Relaxed point defects in HgZrB2O6 (R-3)

Each is one defect in a periodic cell, named by the atoms that it adds and removes. Nearby atoms may have rearranged, and its site needn't be the most stable one. Unless it was free, the lattice is the bulk crystal's, which may come from another functional.

One O vacancy (B26Hg13O77Zr13), relaxed in r2SCAN:
129
Lattice="2.4856 -10.0455 -5.3018 9.9425 -2.8701 5.3018 -7.4569 -7.1754 5.3018" pbc="T T T"
Zr 2.625 -7.339 -2.809
Zr 4.987 -11.537 -2.669
Zr 0.023 -11.459 -2.643
O 4.17 -6.881 -1.491
B 0.013 -14.341 -1.401
O -0.518 -13.07 -1.423
O 4.415 -13.09 -1.378
O 1.679 -11.107 -1.405
O 6.625 -11.138 -1.366
O -1.084 -10.178 -1.386
O 3.867 -10.152 -1.432
B 2.504 -10.006 -1.404
B 7.449 -10.043 -1.384
O 1.937 -8.737 -1.433
B -0.138 -5.579 -1.296
Hg 1.995 -5.134 -0.692
Hg -2.453 -12.884 -0.014
Hg 2.488 -12.9 0.009
Hg 7.455 -12.905 -0.005
Hg 4.975 -8.624 0.011
Hg -0.002 -8.645 0.071
O -3.778 -15.71 1.322
O -1.849 -17.083 1.408
B -2.389 -15.836 1.356
B 2.51 -15.765 1.423
O 1.144 -15.623 1.429
O -1.634 -14.699 1.384
O 3.322 -14.655 1.442
O 8.281 -14.647 1.439
O 0.546 -12.756 1.411
O 5.553 -12.734 1.446
O 10.522 -12.717 1.423
B -0.005 -11.497 1.42
B 4.997 -11.48 1.442
B 9.973 -11.458 1.425
O -1.372 -11.336 1.417
O 3.634 -11.324 1.444
O -4.169 -10.408 1.411
O 10.803 -10.355 1.412
O -1.964 -8.453 1.439
O 3.027 -8.492 1.41
O 8.001 -8.415 1.425
B -2.486 -7.181 1.425
B 2.483 -7.229 1.438
B 7.437 -7.157 1.387
O 6.071 -7.022 1.403
O -1.659 -6.084 1.411
O 3.287 -6.128 1.442
O 5.545 -4.126 1.421
B -0.005 -2.866 1.417
O -1.376 -2.668 1.392
O 0.812 -1.754 1.423
O 6.094 -15.599 1.451
O -4.462 -12.77 1.457
O 8.615 -11.289 1.47
O 0.822 -10.401 1.451
O 5.82 -10.373 1.469
O 1.108 -7.081 1.452
O 0.501 -4.125 1.483
O 3.655 -2.685 1.522
Zr 0.01 -5.719 2.647
Zr 4.919 -5.719 2.614
Zr 0.021 -14.362 2.655
Zr 4.978 -14.335 2.677
Zr -2.525 -10.073 2.69
Zr 2.494 -10.061 2.68
Zr 7.47 -10.014 2.652
O -5.863 -9.664 3.797
O 8.775 -4.438 3.818
O 4.169 -18.312 3.894
O 1.362 -17.373 3.904
O 6.353 -17.352 3.918
B 4.984 -17.206 3.915
O -0.546 -15.951 3.895
O 4.439 -15.943 3.913
O 1.683 -14.026 3.884
O 6.661 -13.977 3.9
O -1.118 -13.083 3.861
O 3.861 -13.062 3.921
B -2.482 -12.93 3.86
B 2.493 -12.916 3.914
B 7.492 -12.883 3.917
O -3.061 -11.693 3.873
O 1.935 -11.663 3.902
O 6.967 -11.611 3.915
O -0.833 -9.721 3.88
O 4.171 -9.713 3.9
O 9.282 -9.656 3.874
O -3.639 -8.788 3.876
O 1.358 -8.782 3.887
O 6.362 -8.765 3.913
B -5.003 -8.613 3.884
B -0.008 -8.616 3.897
B 4.989 -8.606 3.909
O -0.553 -7.355 3.899
O -5.509 -7.321 3.916
O 4.444 -7.348 3.892
O 9.251 -7.251 3.866
O -3.303 -5.39 3.884
O 1.654 -5.415 3.919
O 6.595 -5.39 3.875
O -1.112 -4.466 3.907
O 3.836 -4.474 3.902
B 2.474 -4.31 3.919
B 7.406 -4.288 3.868
O 6.88 -3.017 3.889
Hg 9.909 -2.957 5.232
Hg 2.474 -15.784 5.298
Hg -0.028 -11.461 5.296
Hg 5.011 -11.47 5.308
Hg -2.448 -7.2 5.278
Hg 2.499 -7.157 5.292
Hg 7.361 -7.11 5.36
B 4.944 -14.37 6.723
O 3.577 -14.215 6.736
O 0.795 -13.226 6.664
O 3.032 -11.259 6.67
B -2.463 -10.035 6.731
B 2.488 -9.993 6.687
O 6.088 -9.874 6.742
O 1.128 -9.845 6.718
O -1.614 -8.941 6.699
O 3.315 -8.896 6.715
O 0.581 -6.977 6.74
B 4.97 -5.702 6.742
O 5.51 -6.969 6.761
Zr 2.474 -12.836 7.884
Zr 0.005 -8.584 7.952
Zr 4.972 -8.604 7.98
